Relaxed surfaces of TiRhSi (Pnma)

Miller indices refer to the conventional cell with roughly a = 6.3 Å, b = 3.8 Å, c = 7.2 Å. A slab's termination, or an adsorbate's site, needn't be the most stable one. Unless it was free, the lattice is the bulk crystal's, which may come from another functional.

A (210) slab (12 Rh, 12 Si and 12 Ti atoms), relaxed in RPBE:
36
Lattice="7.3092 0 0 0 9.9615 0 0 0 20.9917" pbc="T T F"
Si 0.858 0.369 7.356
Si 2.796 5.349 7.356
Ti 2.285 2.767 7.772
Ti 1.37 7.747 7.772
Rh 0.54 4.908 8.029
Rh 3.114 9.889 8.029
Rh 6.88 2.177 8.21
Rh 4.084 7.158 8.21
Si 4.584 1.737 8.605
Ti 5.003 4.409 8.618
Si 6.38 6.717 8.605
Ti 5.961 9.39 8.618
Si 0.77 3.336 9.851
Si 2.885 8.317 9.851
Ti 1.392 0.638 10.012
Ti 2.262 5.619 10.012
Rh 3.102 2.773 10.337
Rh 0.553 7.754 10.337
Rh 4.207 0.204 10.655
Rh 6.756 5.184 10.655
Ti 5.917 2.338 10.98
Ti 5.047 7.319 10.98
Si 4.425 4.621 11.141
Si 6.539 9.602 11.141
Si 2.725 1.24 12.387
Ti 1.348 3.548 12.373
Si 0.929 6.221 12.387
Ti 2.306 8.529 12.373
Rh 0.429 0.799 12.782
Rh 3.225 5.78 12.782
Rh 4.195 3.049 12.962
Rh 6.769 8.03 12.962
Ti 5.024 0.21 13.22
Ti 5.939 5.191 13.22
Si 6.451 2.608 13.636
Si 4.513 7.589 13.636

A (210) slab with CO added as an adsorbate (1 C, 1 O, 12 Rh, 12 Si and 12 Ti atoms), relaxed in RPBE with the first 18 atoms held:
38
Lattice="7.3092 0 0 0 9.9615 0 0 0 20.9917" pbc="T T F"
Si 0.858 0.369 6.106
Si 2.796 5.349 6.106
Ti 2.285 2.767 6.522
Ti 1.37 7.747 6.522
Rh 0.54 4.908 6.779
Rh 3.114 9.889 6.779
Rh 6.88 2.177 6.96
Rh 4.084 7.158 6.96
Si 4.584 1.737 7.355
Ti 5.003 4.409 7.368
Si 6.38 6.717 7.355
Ti 5.961 9.39 7.368
Si 0.77 3.336 8.601
Si 2.885 8.317 8.601
Ti 1.392 0.638 8.762
Ti 2.262 5.619 8.762
Rh 3.102 2.773 9.087
Rh 0.553 7.754 9.087
Rh 4.199 0.21 9.402
Rh 6.745 5.184 9.411
Ti 5.944 2.303 9.666
Ti 5.04 7.298 9.716
Si 4.408 4.61 9.932
Si 6.523 9.578 9.886
Si 2.705 1.235 11.134
Ti 1.275 3.527 11.137
Si 0.935 6.228 11.13
Ti 2.327 8.517 11.12
Rh 0.399 0.807 11.507
Rh 3.213 5.748 11.678
Rh 6.772 8.027 11.713
Rh 4.084 3.096 11.821
Ti 5.002 0.245 11.955
Ti 5.964 5.2 11.989
Si 6.385 2.608 12.337
Si 4.515 7.63 12.36
C 3.22 4.337 13.188
O 2.902 4.301 14.329

A (210) slab with CO added as an adsorbate (1 C, 1 O, 12 Rh, 12 Si and 12 Ti atoms), relaxed in RPBE with the first 18 atoms held:
38
Lattice="7.3092 0 0 0 9.9615 0 0 0 20.9917" pbc="T T F"
Si 0.858 0.369 6.106
Si 2.796 5.349 6.106
Ti 2.285 2.767 6.522
Ti 1.37 7.747 6.522
Rh 0.54 4.908 6.779
Rh 3.114 9.889 6.779
Rh 6.88 2.177 6.96
Rh 4.084 7.158 6.96
Si 4.584 1.737 7.355
Ti 5.003 4.409 7.368
Si 6.38 6.717 7.355
Ti 5.961 9.39 7.368
Si 0.77 3.336 8.601
Si 2.885 8.317 8.601
Ti 1.392 0.638 8.762
Ti 2.262 5.619 8.762
Rh 3.102 2.773 9.087
Rh 0.553 7.754 9.087
Rh 4.215 0.207 9.38
Rh 6.758 5.178 9.408
Ti 5.903 2.335 9.744
Ti 5.052 7.322 9.732
Si 4.421 4.627 9.893
Si 6.518 9.595 9.897
Si 2.76 1.219 11.129
Ti 1.36 3.541 11.119
Si 0.934 6.223 11.128
Ti 2.331 8.533 11.121
Rh 0.439 0.808 11.497
Rh 3.222 5.778 11.543
Rh 4.197 3.071 11.719
Rh 6.787 8.032 11.714
Ti 5.953 5.173 11.973
Ti 5.012 0.2 12.074
Si 6.458 2.591 12.392
Si 4.548 7.555 12.388
C 3.938 0.524 13.875
O 3.38 0.683 14.876
